Relaxed point defects in PtS (P42/m)

Each is one defect in a periodic cell, named by the atoms that it adds and removes. Nearby atoms may have rearranged, and its site needn't be the most stable one. Unless it was free, the lattice is the bulk crystal's, which may come from another functional.

One interstitial F atom (FPt72S72, charge -1), relaxed in r2SCAN:
145
Lattice="6.4501 -12.9003 0 12.9003 0 -6.6161 0 6.4501 13.2322" pbc="T T T"
S 14.138 -4.466 -5.116
S 11.613 -2.025 -5.113
Pt 12.901 -6.456 -4.955
Pt 12.831 -0.041 -4.954
S 17.339 -11.658 -4.805
S 14.88 -7.705 -4.804
Pt 17.687 -9.864 -3.309
Pt 14.548 -9.495 -3.301
Pt 16.113 -6.449 -3.304
Pt 11.239 -3.436 -3.309
Pt 8.103 -3.04 -3.302
Pt 14.554 -3.029 -3.306
Pt 9.661 -0.005 -3.303
S 10.907 -11.68 -1.813
S 8.438 -7.681 -1.802
S 14.882 -7.705 -1.801
S 10.924 -5.21 -1.802
S 8.434 -1.259 -1.795
S 10.91 1.246 -1.809
Pt 6.456 -6.44 -1.655
Pt 6.446 -0.013 -1.656
Pt 12.894 -0.001 -1.659
Pt 12.911 -6.449 -1.649
S 14.132 -10.925 -1.493
S 11.643 -8.415 -1.482
S 18.09 -8.432 -1.498
S 7.71 -4.466 -1.497
S 14.163 -4.463 -1.498
S 5.19 -1.989 -1.505
S 11.656 -1.992 -1.511
Pt 9.492 -11.385 -0.036
Pt 6.447 -9.7 0.007
Pt 12.903 -9.654 0.009
Pt 16.312 -8.099 0.006
Pt 9.861 -7.97 -0.028
Pt 3.018 -4.781 -0.004
Pt 9.495 -4.804 0.005
Pt 15.956 -4.784 0.003
Pt 6.448 -3.226 -0.003
Pt 12.918 -3.216 -0.001
Pt 3.401 -1.652 -0.004
Pt 9.883 -1.671 0.002
Pt 9.482 1.644 -0.002
Pt 12.889 3.219 0.007
S 7.604 -11.018 1.516
S 5.195 -8.424 1.5
S 18.098 -8.427 1.506
S 11.745 -8.334 1.515
S 7.699 -4.451 1.5
S 14.188 -4.423 1.507
S 5.196 -2 1.494
S 11.664 -1.988 1.502
S 7.707 1.969 1.502
Pt 6.408 -6.39 1.647
Pt 6.49 -0.064 1.644
F 9.674 -9.685 1.685
Pt 12.963 -6.406 1.665
Pt 12.901 -0.001 1.653
S 14.904 -7.691 1.818
S 8.334 -7.61 1.796
S 4.421 -5.175 1.806
S 10.931 -5.2 1.815
S 17.378 -5.192 1.814
S 8.477 -1.282 1.811
S 1.966 -1.248 1.81
S 14.889 -1.231 1.808
S 4.569 1.159 1.787
S 10.919 1.247 1.803
Pt 11.395 -9.855 3.344
Pt 7.961 -9.493 3.347
Pt 9.651 -6.452 3.306
Pt 16.135 -6.44 3.316
Pt 4.781 -3.406 3.309
Pt 11.248 -3.418 3.314
Pt 8.12 -3.047 3.316
Pt 14.569 -3.008 3.313
Pt 3.253 0.003 3.3
Pt 9.689 -0.009 3.311
Pt 11.242 3.037 3.308
Pt 8.109 3.414 3.312
S 8.409 -7.713 4.794
S 14.886 -7.694 4.808
S 4.465 -5.2 4.807
S 10.919 -5.217 4.807
S 17.372 -5.191 4.819
S 8.444 -1.255 4.816
S 1.985 -1.229 4.803
S 14.887 -1.228 4.818
S 10.919 1.25 4.808
S 4.497 1.261 4.789
Pt 6.445 -6.45 4.969
Pt 12.91 -6.447 4.961
Pt 6.463 -0.003 4.968
Pt 12.899 0.006 4.966
S 11.682 -8.439 5.12
S 7.698 -4.473 5.123
S 14.151 -4.454 5.112
S 5.206 -1.979 5.118
S 11.652 -1.98 5.122
S 1.221 1.988 5.118
S 7.714 1.98 5.124
S 14.14 1.989 5.106
S 11.637 4.465 5.115
Pt 9.859 -8.109 6.595
Pt 9.49 -4.807 6.617
Pt 15.93 -4.795 6.619
Pt 6.451 -3.225 6.622
Pt 12.899 -3.224 6.622
Pt 9.864 -1.653 6.627
Pt 3.415 -1.636 6.615
Pt 16.316 -1.644 6.62
Pt 9.496 1.64 6.62
Pt 3.042 1.656 6.594
Pt 6.464 3.228 6.627
Pt 12.882 3.217 6.614
Pt 9.844 4.784 6.618
S 7.705 -4.468 8.125
S 14.143 -4.471 8.121
S 5.2 -1.979 8.12
S 11.651 -1.988 8.13
S 1.252 1.976 8.106
S 7.708 1.972 8.125
S 5.196 4.469 8.11
Pt 12.893 -6.451 8.269
Pt 6.45 -6.447 8.273
Pt 6.45 -0.002 8.271
S 8.427 -7.707 8.406
S 10.919 -5.2 8.425
S 8.428 -1.257 8.433
S 10.922 1.233 8.425
S 4.471 1.253 8.41
S 8.421 5.196 8.428
Pt 9.675 -6.463 9.909
Pt 4.807 -3.405 9.933
Pt 11.244 -3.415 9.942
Pt 8.111 -3.045 9.945
Pt 3.23 0.014 9.923
Pt 9.672 -0.005 9.924
Pt 4.794 3.038 9.917
Pt 1.644 3.408 9.912
S 4.469 1.259 11.427
S 1.974 5.191 11.413
Pt 6.445 -6.456 11.575
S 5.215 -1.973 11.741
S 7.71 -4.492 11.751

One interstitial Co atom (CoPt32S32, charge +3, atomic moments summing to 3.9 μB), loosely relaxed in r2SCAN:
65
Lattice="6.4501 6.4501 -6.6161 6.4501 -6.4501 -6.6161 -6.4501 6.4501 -6.6161" pbc="T T T"
Pt 6.421 6.413 -18.164
Pt 8.117 3.409 -16.534
S 1.981 5.226 -15.065
S 4.473 7.714 -15.05
S 5.212 4.477 -14.753
S 7.708 1.977 -14.739
Pt 3.025 1.49 -13.294
Pt 6.464 3.226 -13.251
Pt 3.422 4.949 -13.283
Pt 9.502 1.66 -13.243
Pt 3.058 8.103 -13.226
Pt 0.022 9.675 -13.214
S 7.716 1.969 -11.757
S -1.268 4.482 -11.757
S 1.153 1.948 -11.732
S 5.296 4.505 -11.73
S 1.255 8.434 -11.721
S -1.263 10.895 -11.73
Pt 6.495 -0.032 -11.606
Pt -0.046 6.485 -11.605
Co 3.237 3.207 -11.55
S 1.97 -1.26 -11.411
S 8.463 -1.261 -11.438
S 4.513 1.152 -11.446
S 10.914 1.253 -11.439
S 1.932 5.295 -11.44
S 4.477 7.713 -11.41
Pt 8.137 -3.037 -9.927
Pt 3.227 -0.001 -9.917
Pt 9.677 0.019 -9.939
Pt 4.989 3.021 -9.864
Pt -1.647 3.055 -9.931
Pt 1.472 3.438 -9.873
Pt 8.099 3.395 -9.931
Pt 3.226 6.454 -9.916
Pt -1.67 9.484 -9.926
S -1.979 7.673 -8.453
S 1.978 -1.245 -8.423
S 4.486 1.239 -8.405
S -4.473 5.188 -8.437
S 1.969 5.216 -8.405
S 4.473 7.699 -8.422
Pt -0.004 0.008 -8.282
Pt 6.454 6.445 -8.284
Pt 6.458 -0.001 -8.247
Pt -0.006 6.452 -8.25
S 7.69 -4.476 -8.142
S 5.195 -1.975 -8.123
S 1.217 1.983 -8.093
S 7.717 1.974 -8.101
S -1.264 4.477 -8.104
S 5.239 4.47 -8.087
Pt 6.436 -3.226 -6.637
Pt 3.399 -1.651 -6.628
Pt 3.043 1.688 -6.628
Pt -0.021 3.227 -6.603
Pt -3.058 4.799 -6.613
Pt 3.412 4.777 -6.627
S 1.261 2.01 -5.118
S -1.257 4.468 -5.109
Pt 0.027 0.043 -4.933
S 1.981 -1.253 -4.825
S 4.434 1.263 -4.823
Pt 3.225 -0.02 -3.327
Pt -1.653 3.042 -3.303

One interstitial Co atom (CoPt32S32, charge +1, atomic moments summing to 2 μB), loosely relaxed in r2SCAN:
65
Lattice="6.4501 6.4501 -6.6161 6.4501 -6.4501 -6.6161 -6.4501 6.4501 -6.6161" pbc="T T T"
Pt 8.144 3.426 -16.537
Pt 3.272 6.442 -16.51
S 1.999 5.203 -15.018
S 4.498 7.714 -15.015
S 7.75 1.971 -14.758
S 5.227 4.471 -14.715
Co 5.25 0.822 -13.211
Pt 9.513 1.64 -13.22
Pt 2.886 1.796 -13.219
Pt 6.486 3.193 -13.218
Pt 3.433 4.807 -13.221
Pt 3.069 8.107 -13.22
Pt 0.044 9.681 -13.221
S 1.158 2.022 -11.7
S 7.749 1.97 -11.68
S -1.266 4.503 -11.704
S 5.223 4.475 -11.724
S 1.283 8.438 -11.72
S -1.207 10.927 -11.732
Pt 0.004 0.011 -11.567
Pt 0.015 6.468 -11.549
S 8.528 -1.288 -11.385
S 2.006 -1.224 -11.427
Pt 6.565 -0.041 -11.377
S 10.929 1.25 -11.408
S 4.325 1.363 -11.363
S 1.996 5.203 -11.424
S 4.495 7.714 -11.424
Pt 8.124 -3.04 -9.912
Pt 3.205 0.024 -9.897
Pt -1.653 3.045 -9.908
Pt 4.789 3.082 -9.895
Pt 1.665 3.414 -9.913
Pt 8.139 3.428 -9.903
Pt 3.268 6.443 -9.93
Pt -1.65 9.526 -9.93
S -2.109 7.804 -8.463
S 1.99 -1.253 -8.405
S 4.482 1.274 -8.403
S -4.441 5.227 -8.398
S 2.074 5.166 -8.438
Pt 0.107 6.415 -8.445
S 4.481 7.7 -8.416
Pt 6.467 0.018 -8.275
Pt 0.021 0.002 -8.243
S 7.612 -4.43 -8.127
S 5.186 -1.947 -8.121
S 1.267 1.984 -8.103
S 7.737 1.988 -8.105
S -1.186 4.483 -8.135
S 5.245 4.477 -8.092
Pt 6.391 -3.185 -6.605
Pt 3.406 -1.627 -6.604
Pt 3.055 1.656 -6.606
Pt 0.034 3.241 -6.605
Pt 3.454 4.795 -6.603
Pt -2.951 4.872 -6.603
S 1.266 1.985 -5.107
S -1.186 4.483 -5.072
Pt 0.019 0.004 -4.961
S 1.987 -1.252 -4.803
S 4.479 1.273 -4.807
Pt 3.208 0.021 -3.311
Pt -1.649 3.044 -3.3
Pt 0.006 0.009 -1.638

One interstitial Co atom (CoPt32S32, charge -1), relaxed in r2SCAN:
65
Lattice="6.4501 6.4501 -6.6161 6.4501 -6.4501 -6.6161 -6.4501 6.4501 -6.6161" pbc="T T T"
Pt 8.133 3.438 -16.547
Pt 3.254 6.439 -16.532
S 1.987 5.203 -15.036
S 4.477 7.715 -15.027
S 7.718 1.982 -14.768
S 5.203 4.474 -14.73
Co 5.148 0.846 -13.232
Pt 9.477 1.64 -13.232
Pt 2.85 1.799 -13.238
Pt 6.444 3.197 -13.233
Pt 3.411 4.802 -13.234
Pt 3.047 8.096 -13.232
Pt 0.037 9.676 -13.233
S 1.142 2.032 -11.711
S 7.715 1.983 -11.698
S -1.285 4.51 -11.71
S 5.2 4.475 -11.737
S 1.274 8.442 -11.724
S -1.208 10.925 -11.735
Pt -0.014 0.019 -11.594
Pt 0.004 6.469 -11.558
S 8.516 -1.292 -11.421
S 1.995 -1.204 -11.446
Pt 6.533 -0.014 -11.385
S 4.38 1.317 -11.39
S 10.907 1.252 -11.429
S 1.985 5.202 -11.433
S 4.475 7.713 -11.438
Pt 8.115 -3.036 -9.93
Pt 3.196 0.036 -9.912
Pt -1.665 3.047 -9.919
Pt 4.783 3.065 -9.918
Pt 1.66 3.414 -9.922
Pt 8.128 3.438 -9.918
Pt 3.252 6.438 -9.935
Pt -1.663 9.513 -9.932
Pt 0.082 6.435 -8.463
S -2.072 7.768 -8.458
S 1.971 -1.24 -8.413
S 4.469 1.275 -8.411
S -4.453 5.246 -8.405
S 2.066 5.158 -8.431
S 4.457 7.702 -8.419
Pt 0 0.007 -8.252
Pt 6.456 0.018 -8.293
S -1.212 4.504 -8.152
S 7.591 -4.418 -8.142
S 5.167 -1.941 -8.141
S 1.248 1.992 -8.112
S 7.727 1.991 -8.125
S 5.244 4.473 -8.115
Pt 6.371 -3.174 -6.617
Pt 3.394 -1.615 -6.617
Pt 3.036 1.664 -6.617
Pt 0.011 3.261 -6.617
Pt 3.479 4.784 -6.618
Pt -2.971 4.925 -6.617
S 1.246 1.993 -5.122
S -1.214 4.504 -5.08
Pt -0.001 0.006 -4.988
S 1.969 -1.241 -4.822
S 4.467 1.274 -4.821
Pt 3.197 0.035 -3.322
Pt -1.664 3.045 -3.314
Pt -0.013 0.018 -1.645

One interstitial Co atom (CoPt32S32, atomic moments summing to 1 μB), loosely relaxed in r2SCAN:
65
Lattice="6.4501 6.4501 -6.6161 6.4501 -6.4501 -6.6161 -6.4501 6.4501 -6.6161" pbc="T T T"
Pt 8.147 3.432 -16.531
Pt 3.269 6.439 -16.515
S 2.003 5.2 -15.022
S 4.493 7.715 -15.015
S 7.739 1.974 -14.756
S 5.223 4.47 -14.719
Co 5.176 0.845 -13.217
Pt 9.504 1.64 -13.22
Pt 2.874 1.799 -13.22
Pt 6.478 3.198 -13.22
Pt 3.43 4.799 -13.221
Pt 3.062 8.097 -13.221
Pt 0.049 9.677 -13.222
S 1.16 2.024 -11.698
S 7.737 1.974 -11.684
S -1.267 4.506 -11.702
S 5.219 4.472 -11.72
S 1.285 8.441 -11.714
S -1.195 10.926 -11.728
Pt 0.004 0.015 -11.56
Pt 0.018 6.468 -11.55
S 8.534 -1.297 -11.403
S 2.006 -1.221 -11.428
Pt 6.555 -0.023 -11.363
S 10.925 1.25 -11.411
S 4.368 1.335 -11.359
S 2 5.2 -11.421
S 4.489 7.715 -11.425
Pt 8.135 -3.042 -9.916
Pt 3.209 0.021 -9.898
Pt -1.655 3.045 -9.907
Pt 4.798 3.071 -9.895
Pt 1.676 3.41 -9.911
Pt 8.142 3.434 -9.91
Pt 3.267 6.441 -9.926
Pt -1.643 9.518 -9.929
Pt 0.103 6.428 -8.463
S -2.07 7.778 -8.467
S 1.985 -1.246 -8.402
S 4.483 1.269 -8.4
S -4.442 5.231 -8.398
S 2.082 5.155 -8.423
S 4.478 7.701 -8.413
Pt 6.47 0.015 -8.275
Pt 0.015 0.004 -8.231
S 7.614 -4.424 -8.129
S 5.184 -1.946 -8.124
S 1.266 1.985 -8.102
S 7.738 1.989 -8.113
S -1.189 4.493 -8.137
S 5.257 4.477 -8.099
Pt 6.389 -3.184 -6.605
Pt 3.405 -1.623 -6.604
Pt 3.052 1.653 -6.605
Pt 0.039 3.252 -6.605
Pt 3.484 4.783 -6.605
Pt -2.956 4.866 -6.604
S 1.264 1.984 -5.108
S -1.19 4.494 -5.072
Pt 0.013 0.004 -4.953
S 1.983 -1.246 -4.808
S 4.48 1.269 -4.809
Pt 3.209 0.02 -3.312
Pt -1.65 3.043 -3.303
Pt 0.006 0.017 -1.625

One interstitial Co atom (CoPt32S32, charge +2, atomic moments summing to 2.9 μB), loosely relaxed in r2SCAN:
65
Lattice="6.4501 6.4501 -6.6161 6.4501 -6.4501 -6.6161 -6.4501 6.4501 -6.6161" pbc="T T T"
Pt 8.094 3.401 -16.512
S 4.508 7.653 -15.066
S 1.984 5.205 -15.047
S 7.661 1.947 -14.733
S 5.198 4.477 -14.736
Pt 0.117 9.71 -13.261
Pt 9.457 1.647 -13.243
Pt 3.021 1.717 -13.245
Pt 6.424 3.217 -13.241
Pt 0.011 3.254 -13.22
Pt 3.401 4.821 -13.227
Pt 3.086 7.975 -13.223
Co 3.804 -0.634 -12.307
S 7.696 1.985 -11.759
S 1.237 2.007 -11.714
S -1.249 4.484 -11.729
S 5.202 4.497 -11.738
S 1.292 8.418 -11.727
S -1.211 10.936 -11.746
Pt 0.013 6.466 -11.595
Pt -0.027 0.037 -11.549
Pt 6.496 -0.007 -11.539
S 10.891 1.262 -11.46
S 8.458 -1.256 -11.429
S 4.489 1.341 -11.413
S 1.975 5.206 -11.41
S 4.491 7.668 -11.384
S 1.891 -1.219 -11.341
Pt -1.641 3.014 -9.952
Pt 8.071 3.465 -10.02
Pt 8.118 -3.03 -9.925
Pt 3.209 0.048 -9.869
Pt 9.686 -0.007 -9.941
Pt 4.803 3.098 -9.888
Pt 1.648 3.424 -9.913
Pt 3.206 6.445 -9.896
Pt -1.631 9.515 -9.947
S -2.015 7.731 -8.459
S 1.993 -1.265 -8.4
S 4.49 1.299 -8.397
S 1.947 5.198 -8.394
S 4.432 7.703 -8.394
Pt 0.019 -0.013 -8.267
Pt 6.45 0.006 -8.283
S 7.727 1.958 -8.178
Pt -0.086 6.429 -8.248
S 7.682 -4.434 -8.118
S 5.223 -1.979 -8.11
S 1.24 1.99 -8.113
S -1.306 4.393 -8.143
S 5.226 4.502 -8.099
Pt -3.468 4.12 -7.207
Pt 3.427 -1.661 -6.64
Pt 3.05 1.705 -6.628
Pt -0.045 3.217 -6.614
Pt 3.427 4.794 -6.615
S 1.257 2.006 -5.132
Pt 0.007 0.016 -5.023
S -1.128 4.421 -4.993
S 1.987 -1.219 -4.907
S 4.515 1.308 -4.861
Pt 3.215 0.078 -3.409
Pt -1.612 3.012 -3.258
S 1.887 -1.119 -2.049
Pt -0.026 0.048 -1.643

One interstitial Ni atom (NiPt32S32, charge +2, atomic moments summing to 1.9 μB), loosely relaxed in r2SCAN:
65
Lattice="6.4501 6.4501 -6.6161 6.4501 -6.4501 -6.6161 -6.4501 6.4501 -6.6161" pbc="T T T"
Pt 6.415 6.419 -18.161
Pt 8.092 3.383 -16.52
S 1.957 5.231 -15.059
S 4.47 7.708 -15.059
S 7.66 1.961 -14.722
S 5.187 4.497 -14.741
Pt 2.92 1.308 -13.385
Pt 3.408 4.995 -13.257
Pt 9.457 1.648 -13.238
Pt 6.41 3.241 -13.21
Pt 3.052 8.097 -13.235
Pt 0.019 9.668 -13.182
Ni 4.067 2.94 -12.093
S 1.21 1.908 -11.796
S -1.249 4.456 -11.766
S 7.655 1.94 -11.739
S 5.265 4.633 -11.651
S 1.259 8.398 -11.712
S -1.269 10.893 -11.691
Pt 6.447 -0.084 -11.625
S 4.416 0.959 -11.574
Pt -0.012 6.442 -11.571
S 1.952 -1.305 -11.417
S 8.445 -1.251 -11.439
S 10.9 1.244 -11.448
S 1.968 5.237 -11.445
S 4.477 7.73 -11.423
Pt 8.127 -3.026 -9.955
Pt -1.667 3.035 -9.956
Pt 1.703 3.385 -9.996
Pt 3.212 -0.036 -9.933
Pt 9.662 0.017 -9.941
Pt 8.061 3.39 -9.94
Pt 3.229 6.454 -9.926
Pt -1.696 9.469 -9.914
Pt 4.896 3.216 -9.798
S 4.473 1.279 -8.474
S -4.49 5.182 -8.465
S -1.987 7.615 -8.484
S 1.971 -1.262 -8.418
S 2 5.177 -8.441
S 4.446 7.713 -8.418
Pt 0.008 0.004 -8.311
Pt 6.436 0.022 -8.273
Pt -0.008 6.406 -8.28
Pt 6.427 6.463 -8.305
S 7.657 -4.47 -8.197
S 1.28 1.975 -8.166
S 5.197 -1.965 -8.135
S 7.695 1.979 -8.103
S -1.264 4.443 -8.147
S 5.246 4.511 -7.99
Pt 6.45 -3.231 -6.659
Pt 3.065 1.659 -6.655
Pt 0.012 3.212 -6.667
Pt 3.405 -1.665 -6.636
Pt -3.07 4.745 -6.648
Pt 3.414 4.789 -6.603
S 1.3 2.036 -5.161
S -1.257 4.404 -5.16
Pt 0.054 0.093 -4.975
S 1.972 -1.264 -4.855
S 4.463 1.242 -4.841
Pt 3.228 -0.047 -3.369
Pt -1.669 3.045 -3.316

One interstitial Ni atom (NiPt32S32, charge +4), loosely relaxed in r2SCAN:
65
Lattice="6.4501 6.4501 -6.6161 6.4501 -6.4501 -6.6161 -6.4501 6.4501 -6.6161" pbc="T T T"
Pt 6.432 6.464 -18.135
Pt 8.108 3.364 -16.492
S 1.932 5.254 -15.044
S 4.466 7.694 -15.03
Pt 6.453 6.443 -14.879
S 5.16 4.5 -14.772
S 7.669 1.95 -14.708
Pt 3.507 2.334 -13.827
Pt 9.462 1.657 -13.219
Pt 0.081 3.227 -13.193
Pt 6.306 3.184 -13.245
Pt 3.35 4.925 -13.206
Pt 3.046 8.083 -13.206
Pt 0.02 9.685 -13.202
Ni 2.649 0.664 -12.281
S 7.639 1.955 -11.742
S -1.255 4.443 -11.729
S 5.144 4.491 -11.713
S 1.243 8.405 -11.71
S -1.257 10.919 -11.716
Pt 6.428 -0.036 -11.586
S 1.136 2.012 -11.573
Pt -0.012 6.438 -11.605
Pt 6.433 6.434 -11.591
S 1.971 -1.324 -11.393
S 8.429 -1.252 -11.428
S 10.881 1.251 -11.414
S 1.955 5.236 -11.369
S 4.471 7.693 -11.388
S 4.514 1.226 -11.306
Pt -1.666 9.437 -9.973
Pt 8.082 -3.017 -9.914
Pt 9.654 0.008 -9.919
Pt -1.683 3.029 -9.912
Pt 4.792 3.063 -9.879
Pt 1.63 3.426 -9.865
Pt 8.044 3.375 -9.929
Pt 3.246 6.451 -9.875
Pt 3.248 -0.029 -9.847
S -1.879 7.522 -8.655
S 1.971 -1.293 -8.38
S 4.457 1.27 -8.361
S -4.447 5.156 -8.438
S 2.029 5.19 -8.374
S 4.505 7.694 -8.366
Pt 0.035 6.389 -8.256
Pt 6.426 0.011 -8.23
S 7.773 -4.408 -8.111
S 5.221 -2.003 -8.077
S 1.233 1.979 -8.083
S 7.69 1.973 -8.088
S -1.24 4.43 -8.098
S 5.236 4.499 -8.077
Pt 3.404 -1.714 -6.606
Pt 3.014 1.663 -6.607
Pt -0.017 3.2 -6.587
Pt -3.038 4.749 -6.6
Pt 3.43 4.798 -6.593
S 1.237 1.97 -5.089
S -1.256 4.434 -5.077
S 1.925 -1.318 -4.853
S 4.448 1.214 -4.875
Pt 3.217 -0.098 -3.387
Pt -1.643 3.018 -3.266
Pt 0.089 0.01 -1.582

One interstitial Ni atom (NiPt32S32), loosely relaxed in r2SCAN:
65
Lattice="6.4501 6.4501 -6.6161 6.4501 -6.4501 -6.6161 -6.4501 6.4501 -6.6161" pbc="T T T"
Pt 6.435 6.44 -18.202
Pt 8.124 3.405 -16.548
Pt 3.25 6.416 -16.526
S 1.984 5.176 -15.032
S 4.477 7.692 -15.029
Pt 6.448 6.432 -14.875
S 7.722 1.954 -14.767
S 5.21 4.449 -14.729
Ni 5.164 0.809 -13.234
Pt 9.485 1.608 -13.233
Pt 2.863 1.758 -13.235
Pt 6.461 3.182 -13.232
Pt 3.417 4.781 -13.233
Pt 3.048 8.081 -13.232
Pt 0.024 9.654 -13.232
S 1.151 1.997 -11.714
S 7.72 1.954 -11.698
S -1.284 4.481 -11.714
S 5.207 4.45 -11.736
S 1.265 8.415 -11.728
S -1.225 10.903 -11.739
Pt 0 6.442 -11.564
Pt 6.447 6.433 -11.589
S 8.496 -1.308 -11.409
S 1.986 -1.245 -11.441
Pt 6.521 -0.041 -11.39
S 10.908 1.228 -11.423
S 4.375 1.295 -11.376
S 1.982 5.175 -11.434
S 4.474 7.691 -11.435
Pt 8.109 -3.063 -9.925
Pt 3.198 -0.005 -9.911
Pt -1.664 3.022 -9.92
Pt 4.785 3.043 -9.912
Pt 1.655 3.387 -9.924
Pt 8.119 3.406 -9.917
Pt 3.249 6.416 -9.938
Pt -1.661 9.492 -9.937
Pt 0.073 6.409 -8.46
S -2.075 7.745 -8.473
S 1.968 -1.272 -8.416
S 4.465 1.247 -8.413
S 2.047 5.143 -8.441
S -4.461 5.205 -8.409
S 4.461 7.677 -8.425
Pt 6.452 -0.008 -8.292
Pt 6.438 6.439 -8.263
S 7.602 -4.452 -8.136
S 5.169 -1.97 -8.134
S 1.249 1.963 -8.115
S 7.718 1.964 -8.12
S -1.214 4.467 -8.147
S 5.228 4.452 -8.11
Pt 6.373 -3.21 -6.616
Pt 3.391 -1.646 -6.617
Pt 3.036 1.634 -6.616
Pt 0.016 3.228 -6.617
Pt 3.45 4.773 -6.617
Pt -2.989 4.855 -6.616
S 1.247 1.964 -5.119
S -1.216 4.467 -5.085
S 1.965 -1.272 -4.818
S 4.463 1.246 -4.818
Pt 3.195 -0.004 -3.322
Pt -1.663 3.021 -3.312

One interstitial Ni atom (NiPt32S32, charge +1, atomic moments summing to 1 μB), loosely relaxed in r2SCAN:
65
Lattice="6.4501 6.4501 -6.6161 6.4501 -6.4501 -6.6161 -6.4501 6.4501 -6.6161" pbc="T T T"
Pt 6.443 6.441 -18.198
Pt 8.113 3.41 -16.547
Pt 3.249 6.421 -16.523
S 1.982 5.18 -15.032
S 4.479 7.692 -15.028
Pt 6.448 6.425 -14.865
S 7.731 1.945 -14.775
S 5.201 4.442 -14.733
Ni 5.18 0.8 -13.233
Pt 9.492 1.612 -13.232
Pt 2.874 1.756 -13.234
Pt 6.444 3.142 -13.233
Pt 3.408 4.774 -13.234
Pt 3.047 8.082 -13.233
Pt 0.026 9.663 -13.233
S 7.727 1.946 -11.69
S 1.155 1.998 -11.72
S 5.198 4.444 -11.733
S -1.282 4.48 -11.718
S 1.264 8.421 -11.731
S -1.228 10.913 -11.748
Pt 0 6.445 -11.561
Pt 6.446 6.427 -11.593
S 8.493 -1.303 -11.401
S 1.994 -1.243 -11.438
Pt 6.522 -0.043 -11.379
S 10.913 1.225 -11.422
S 1.98 5.178 -11.435
S 4.476 7.692 -11.437
S 4.363 1.306 -11.34
Pt -1.676 9.504 -9.957
Pt 8.097 -3.061 -9.922
Pt 3.193 -0.009 -9.896
Pt -1.669 3.022 -9.922
Pt 4.784 3.053 -9.894
Pt 1.655 3.386 -9.929
Pt 8.122 3.408 -9.919
Pt 3.249 6.421 -9.943
S 2.045 5.147 -8.45
Pt 0.075 6.406 -8.467
S -2.085 7.755 -8.51
S 1.965 -1.276 -8.411
S 4.464 1.249 -8.402
S -4.454 5.208 -8.414
S 4.465 7.675 -8.427
Pt 6.452 -0.006 -8.285
Pt 6.444 6.441 -8.258
S -1.197 4.462 -8.154
S 7.606 -4.451 -8.131
S 5.171 -1.971 -8.133
S 1.245 1.96 -8.117
S 7.717 1.97 -8.119
S 5.225 4.461 -8.102
Pt 6.377 -3.208 -6.617
Pt 3.389 -1.653 -6.617
Pt 3.032 1.635 -6.617
Pt 0.022 3.225 -6.617
Pt 3.436 4.778 -6.617
Pt -2.952 4.864 -6.617
S 1.243 1.961 -5.117
S -1.2 4.462 -5.079
S 1.963 -1.277 -4.824
S 4.461 1.249 -4.831
Pt 3.193 -0.01 -3.338
Pt -1.679 3.023 -3.312

One interstitial Ni atom (NiPt32S32, charge +3, atomic moments summing to 0.9 μB), loosely relaxed in r2SCAN:
65
Lattice="6.4501 6.4501 -6.6161 6.4501 -6.4501 -6.6161 -6.4501 6.4501 -6.6161" pbc="T T T"
Pt 6.401 6.46 -18.13
Pt 8.106 3.353 -16.491
S 1.934 5.246 -15.046
S 4.463 7.694 -15.025
Pt 6.447 6.44 -14.887
S 5.166 4.49 -14.772
S 7.671 1.949 -14.695
Pt 3.479 2.339 -13.831
Pt 9.464 1.659 -13.209
Pt 0.053 3.214 -13.198
Pt 6.319 3.188 -13.237
Pt 3.353 4.921 -13.207
Pt 3.041 8.071 -13.206
Pt 0.02 9.682 -13.212
Ni 2.663 0.655 -12.294
S 7.647 1.96 -11.728
S -1.26 4.443 -11.727
S 5.146 4.487 -11.708
S 1.243 8.402 -11.716
S -1.256 10.917 -11.733
S 1.14 2.006 -11.58
Pt -0.009 6.431 -11.602
Pt 6.431 6.435 -11.582
Pt 6.459 -0.037 -11.542
S 1.958 -1.321 -11.383
S 8.443 -1.261 -11.436
S 10.879 1.254 -11.406
S 1.956 5.225 -11.368
S 4.468 7.695 -11.39
S 4.543 1.226 -11.302
Pt -1.635 9.437 -9.995
Pt 8.089 -3.024 -9.926
Pt 9.658 0.003 -9.917
Pt -1.676 3.031 -9.904
Pt 4.79 3.062 -9.868
Pt 1.61 3.43 -9.854
Pt 8.063 3.384 -9.927
Pt 3.237 6.455 -9.879
Pt 3.241 -0.039 -9.837
S -1.887 7.546 -8.649
S 1.963 -1.298 -8.377
S 4.458 1.265 -8.368
S -4.445 5.169 -8.436
S 2.023 5.195 -8.374
S 4.495 7.698 -8.368
Pt 6.429 0.012 -8.238
Pt 0.027 6.396 -8.246
S 7.764 -4.403 -8.115
S 5.219 -1.997 -8.08
S 1.228 1.974 -8.082
S 7.696 1.974 -8.095
S -1.243 4.437 -8.091
S 5.236 4.505 -8.085
Pt 3.402 -1.708 -6.609
Pt 3.017 1.66 -6.613
Pt -0.017 3.203 -6.584
Pt -3.044 4.739 -6.599
Pt 3.434 4.799 -6.601
S 1.239 1.967 -5.095
S -1.254 4.445 -5.077
S 4.455 1.211 -4.882
S 1.928 -1.311 -4.849
Pt 3.222 -0.086 -3.389
Pt -1.645 3.024 -3.27
Pt 0.08 0.021 -1.613
